Relaxed structures: Fm-3m TiN(100) on P-4m2 AlInP2(100) [zincblende (110)]

8 cells of TiN(100) on 3 of AlInP2(100), with [011] along [001]; the film is strained by +0.2% and −5.0% in the plane and +0.9% along its normal. The learned potential PET-MAD placed the film on the substrate, for up to three pairs of terminations. DFT then relaxed up to 6 Å on each side of the interface, with the rest of the substrate held and the rest of the film rigid, and the same atoms of each slab alone.

The interface (15 Al, 15 In, 48 N, 30 P and 48 Ti atoms), relaxed in r2SCAN+rVV10:
156
Lattice="0 5.688 0 -11.9988 0 0 0 0 44.8" pbc="T T F"
P -8.002 1.447 6.547
P -4.002 1.447 6.547
P -0.003 1.447 6.547
Al -10.001 2.474 7.221
Al -6.002 2.474 7.221
Al -2.002 2.474 7.221
In -11.997 0.021 8.672
In -7.998 0.021 8.672
In -3.998 0.021 8.672
P -9.999 4.163 8.839
P -5.999 4.163 8.839
P -2 4.163 8.839
P -7.998 1.526 10.759
P -3.999 1.526 10.759
P 0.001 1.526 10.759
Al -9.998 2.829 10.816
Al -5.998 2.829 10.816
Al -1.999 2.829 10.816
In -7.999 0 12.788
In -4 0 12.788
In 0 0 12.788
P -9.999 4.138 12.788
P -5.999 4.138 12.788
P -2 4.138 12.788
P -7.999 1.55 14.788
P -4 1.55 14.788
P 0 1.55 14.788
Al -9.999 2.844 14.788
Al -5.999 2.844 14.788
Al -2 2.844 14.788
In -7.999 0 16.788
In -4 0 16.788
In 0 0 16.788
P -9.999 4.138 16.788
P -5.999 4.138 16.788
P -2 4.138 16.788
P -7.999 1.55 18.788
P -4 1.55 18.788
P 0 1.55 18.788
Al -9.999 2.844 18.788
Al -5.999 2.844 18.788
Al -2 2.844 18.788
P -10.004 4.117 20.799
P -6 4.127 20.793
P -1.996 4.117 20.799
In -8.012 5.668 20.766
In -3.988 5.668 20.766
In -0.001 5.677 20.788
P -0.001 1.512 22.786
P -8.013 1.563 22.772
P -3.989 1.564 22.772
Al -10.036 2.84 22.831
Al -6.001 2.809 22.785
Al -1.965 2.84 22.831
In -8.034 5.387 24.416
In -3.968 5.386 24.415
P -6.001 4.018 24.817
In -0.001 0.085 24.901
P -10.021 4.008 24.873
P -1.981 4.008 24.874
N -7.516 2.332 27.48
N -4.486 2.332 27.48
Ti -6.001 3.748 27.485
Ti -9.05 3.759 27.493
Ti -2.952 3.759 27.493
N -7.518 5.194 27.471
N -4.484 5.194 27.471
Ti -6.001 0.915 27.625
Ti -0.002 0.928 27.593
N -10.514 2.328 27.564
N -1.488 2.328 27.564
Ti -0.002 3.765 27.629
N -10.5 5.192 27.621
N -1.502 5.192 27.621
Ti -9.015 0.925 27.652
Ti -2.987 0.925 27.652
N -8.994 0.918 29.642
N -6.001 0.914 29.618
N -3.009 0.918 29.642
Ti -7.498 2.355 29.649
Ti -4.504 2.355 29.649
N -9.002 3.759 29.622
N -6.001 3.76 29.612
N -3.001 3.759 29.622
N -0.002 0.917 29.678
Ti -10.503 2.338 29.702
Ti -1.499 2.338 29.702
N -0.002 3.759 29.652
Ti -10.5 5.182 29.692
Ti -7.502 5.166 29.651
Ti -4.5 5.166 29.652
Ti -1.502 5.182 29.692
Ti -6.001 0.916 31.735
Ti -6.001 3.76 31.737
Ti -9 0.914 31.757
Ti -3.002 0.914 31.757
Ti -0.002 0.91 31.79
N -10.498 2.336 31.829
N -7.498 2.337 31.805
N -4.503 2.337 31.805
N -1.504 2.336 31.829
Ti -8.994 3.757 31.761
Ti -3.008 3.757 31.761
Ti -0.002 3.755 31.761
N -10.498 5.177 31.83
N -7.497 5.179 31.803
N -4.504 5.179 31.804
N -1.504 5.177 31.83
N -8.999 0.913 33.913
N -6 0.913 33.913
N -3 0.913 33.913
N 0 0.913 33.913
Ti -10.5 2.336 33.945
Ti -7.501 2.336 33.945
Ti -4.501 2.336 33.945
Ti -1.501 2.336 33.945
N -8.999 3.757 33.913
N -6 3.757 33.913
N -3 3.757 33.913
N 0 3.757 33.913
Ti -10.5 5.18 33.945
Ti -7.501 5.18 33.945
Ti -4.501 5.18 33.945
Ti -1.501 5.18 33.945
Ti -9.003 0.913 36.037
Ti -6.003 0.913 36.037
Ti -3.003 0.913 36.037
Ti -0.004 0.913 36.037
Ti -9.003 3.756 36.037
Ti -6.003 3.756 36.037
Ti -3.003 3.756 36.037
Ti -0.004 3.756 36.037
N -10.501 2.334 36.059
N -7.501 2.334 36.059
N -4.501 2.334 36.059
N -1.501 2.334 36.059
N -10.501 5.178 36.059
N -7.501 5.178 36.059
N -4.501 5.178 36.059
N -1.501 5.178 36.059
Ti -10.5 2.334 38.062
Ti -7.5 2.334 38.062
Ti -4.501 2.334 38.062
Ti -1.501 2.334 38.062
Ti -10.5 5.178 38.062
Ti -7.5 5.178 38.062
Ti -4.501 5.178 38.062
Ti -1.501 5.178 38.062
N -9 0.914 38.27
N -6 0.914 38.27
N -3 0.914 38.27
N -0.001 0.914 38.27
N -9 3.758 38.27
N -6 3.758 38.27
N -3 3.758 38.27
N -0.001 3.758 38.27

The strained slab of Fm-3m TiN(100) alone (48 N and 48 Ti atoms), relaxed in r2SCAN+rVV10:
96
Lattice="0 5.688 0 -11.9988 0 0 0 0 24" pbc="T T F"
N -10.5 2.327 6.609
N -7.5 2.327 6.608
N -4.501 2.327 6.608
N -1.501 2.327 6.609
N -10.5 5.171 6.608
N -7.5 5.171 6.609
N -4.501 5.171 6.609
N -1.501 5.171 6.608
Ti -9 0.905 6.8
Ti -6.001 0.905 6.8
Ti -3.001 0.905 6.8
Ti -0.001 0.905 6.8
Ti -9 3.749 6.8
Ti -6.001 3.749 6.8
Ti -3.001 3.749 6.8
Ti -0.001 3.749 6.8
N -9 0.905 8.787
N -6 0.905 8.787
N -3.001 0.905 8.787
N -0.001 0.905 8.787
Ti -10.5 2.327 8.833
Ti -7.5 2.327 8.833
Ti -4.501 2.327 8.833
Ti -1.501 2.327 8.833
N -9 3.749 8.787
N -6 3.749 8.787
N -3.001 3.749 8.787
N -0.001 3.749 8.787
Ti -10.5 5.171 8.833
Ti -7.5 5.171 8.833
Ti -4.501 5.171 8.833
Ti -1.501 5.171 8.833
Ti -9 0.905 10.885
Ti -6 0.905 10.885
Ti -3.001 0.905 10.885
Ti -0.001 0.906 10.885
Ti -9 3.749 10.885
Ti -6 3.749 10.885
Ti -3.001 3.749 10.885
Ti -0.001 3.749 10.885
N -10.5 2.327 10.963
N -7.5 2.327 10.963
N -4.5 2.327 10.963
N -1.501 2.327 10.963
N -10.5 5.171 10.963
N -7.5 5.171 10.963
N -4.5 5.171 10.963
N -1.501 5.171 10.963
N -8.999 0.905 13.052
N -6 0.905 13.052
N -3 0.905 13.052
N 0 0.905 13.052
Ti -10.5 2.328 13.084
Ti -7.501 2.328 13.084
Ti -4.501 2.328 13.084
Ti -1.501 2.328 13.084
N -8.999 3.749 13.052
N -6 3.749 13.052
N -3 3.749 13.052
N 0 3.749 13.052
Ti -10.5 5.172 13.084
Ti -7.501 5.172 13.084
Ti -4.501 5.172 13.084
Ti -1.501 5.172 13.084
Ti -9.003 0.904 15.176
Ti -6.003 0.904 15.176
Ti -3.003 0.904 15.176
Ti -0.004 0.904 15.176
N -10.501 2.326 15.198
N -7.501 2.326 15.198
N -4.501 2.326 15.198
N -1.501 2.326 15.198
Ti -9.003 3.748 15.176
Ti -6.003 3.748 15.176
Ti -3.003 3.748 15.176
Ti -0.004 3.748 15.176
N -10.501 5.17 15.198
N -7.501 5.17 15.198
N -4.501 5.17 15.198
N -1.501 5.17 15.198
Ti -10.5 2.326 17.201
Ti -7.5 2.326 17.201
Ti -4.501 2.326 17.201
Ti -1.501 2.326 17.201
Ti -10.5 5.17 17.201
Ti -7.5 5.17 17.201
Ti -4.501 5.17 17.201
Ti -1.501 5.17 17.201
N -8.999 0.906 17.409
N -6 0.906 17.409
N -3 0.906 17.409
N 0 0.906 17.409
N -8.999 3.75 17.409
N -6 3.75 17.409
N -3 3.75 17.409
N 0 3.75 17.409

The interface (15 Al, 15 In, 48 N, 30 P and 48 Ti atoms), relaxed in r2SCAN+rVV10:
156
Lattice="0 5.688 0 -11.9988 0 0 0 0 44.8" pbc="T T F"
P -10.004 3.938 6.567
P -6.004 3.938 6.567
P -2.005 3.938 6.567
In -8.005 5.266 7.15
In -4.005 5.266 7.15
In -0.006 5.266 7.15
P -8 1.528 8.705
P -4 1.528 8.705
P 0 1.528 8.705
Al -9.998 2.82 8.656
Al -5.999 2.82 8.656
Al -1.999 2.82 8.656
P -9.998 4.105 10.698
P -5.998 4.105 10.698
P -1.999 4.105 10.698
In -11.997 5.67 10.746
In -7.997 5.67 10.746
In -3.997 5.67 10.746
P -7.999 1.55 12.714
P -4 1.55 12.714
P 0 1.55 12.714
Al -9.999 2.844 12.714
Al -5.999 2.844 12.714
Al -2 2.844 12.714
In -7.999 0 14.714
In -4 0 14.714
In 0 0 14.714
P -9.999 4.138 14.714
P -5.999 4.138 14.714
P -2 4.138 14.714
P -7.999 1.55 16.713
P -4 1.55 16.713
P 0 1.55 16.713
Al -9.999 2.844 16.713
Al -5.999 2.844 16.713
Al -2 2.844 16.713
In -7.999 0 18.713
In -4 0 18.713
In 0 0 18.713
P -9.999 4.138 18.713
P -5.999 4.138 18.713
P -2 4.138 18.713
P -0.001 1.534 20.737
Al -9.986 2.817 20.674
Al -6 2.849 20.72
Al -2.015 2.817 20.674
P -7.991 1.521 20.756
P -4.01 1.521 20.756
P -9.979 4.172 22.629
P -2.023 4.172 22.629
P -6.001 4.108 22.738
In -7.953 0.02 22.839
In -4.049 0.021 22.839
In -0.002 5.66 22.753
Al -10.002 2.519 24.248
Al -2.002 2.52 24.249
P -0.003 1.481 24.837
P -8.057 1.502 24.901
P -3.947 1.503 24.901
Al -6.002 2.961 24.85
N -10.49 5.36 27.446
N -1.517 5.36 27.445
Ti -8.963 1.101 27.472
Ti -3.044 1.101 27.472
Ti -0.004 1.093 27.474
N -10.487 2.535 27.459
N -1.521 2.535 27.458
Ti -6.004 3.943 27.49
N -7.49 5.354 27.513
N -4.518 5.354 27.512
Ti -6.004 1.1 27.607
N -7.502 2.533 27.588
N -4.506 2.533 27.588
Ti -0.004 3.945 27.6
Ti -8.991 3.951 27.619
Ti -3.017 3.951 27.619
N -9 1.099 29.595
N -6.004 1.099 29.619
N -3.008 1.099 29.595
N -0.004 1.1 29.588
Ti -10.501 2.506 29.624
Ti -1.507 2.506 29.624
N -9.009 3.946 29.61
N -6.004 3.946 29.633
N -2.999 3.946 29.61
N -0.004 3.944 29.592
Ti -10.505 5.384 29.622
Ti -1.503 5.384 29.622
Ti -7.5 2.525 29.656
Ti -4.508 2.525 29.656
Ti -7.498 5.363 29.663
Ti -4.51 5.363 29.663
Ti -9.008 1.097 31.729
Ti -6.004 1.096 31.727
Ti -3 1.097 31.729
Ti -0.005 1.1 31.709
Ti -9.002 3.943 31.721
Ti -3.006 3.943 31.721
Ti -0.004 3.945 31.704
N -10.505 2.521 31.775
N -7.505 2.518 31.796
N -4.503 2.518 31.796
N -1.502 2.521 31.775
Ti -6.004 3.939 31.759
N -10.505 5.365 31.774
N -7.506 5.364 31.793
N -4.502 5.364 31.793
N -1.503 5.365 31.774
N -9.002 1.098 33.881
N -6.003 1.098 33.881
N -3.003 1.098 33.881
N -0.003 1.098 33.881
Ti -10.503 2.521 33.912
Ti -7.504 2.521 33.912
Ti -4.504 2.521 33.912
Ti -1.504 2.521 33.912
N -9.002 3.942 33.881
N -6.003 3.942 33.881
N -3.003 3.942 33.881
N -0.003 3.942 33.881
Ti -10.503 5.365 33.912
Ti -7.504 5.365 33.912
Ti -4.504 5.365 33.912
Ti -1.504 5.365 33.912
Ti -9.006 1.097 36.004
Ti -6.006 1.097 36.004
Ti -3.006 1.097 36.004
Ti -0.007 1.097 36.004
N -10.504 2.519 36.026
N -7.504 2.519 36.026
N -4.504 2.519 36.026
N -1.504 2.519 36.026
Ti -9.006 3.941 36.004
Ti -6.006 3.941 36.004
Ti -3.006 3.941 36.004
Ti -0.007 3.941 36.004
N -10.504 5.363 36.026
N -7.504 5.363 36.026
N -4.504 5.363 36.026
N -1.504 5.363 36.026
Ti -10.503 2.519 38.03
Ti -7.503 2.519 38.03
Ti -4.504 2.519 38.03
Ti -1.504 2.519 38.03
Ti -10.503 5.363 38.03
Ti -7.503 5.363 38.03
Ti -4.504 5.363 38.03
Ti -1.504 5.363 38.03
N -9.003 1.099 38.237
N -6.003 1.099 38.237
N -3.003 1.099 38.237
N -0.004 1.099 38.237
N -9.003 3.943 38.237
N -6.003 3.943 38.237
N -3.003 3.943 38.237
N -0.004 3.943 38.237
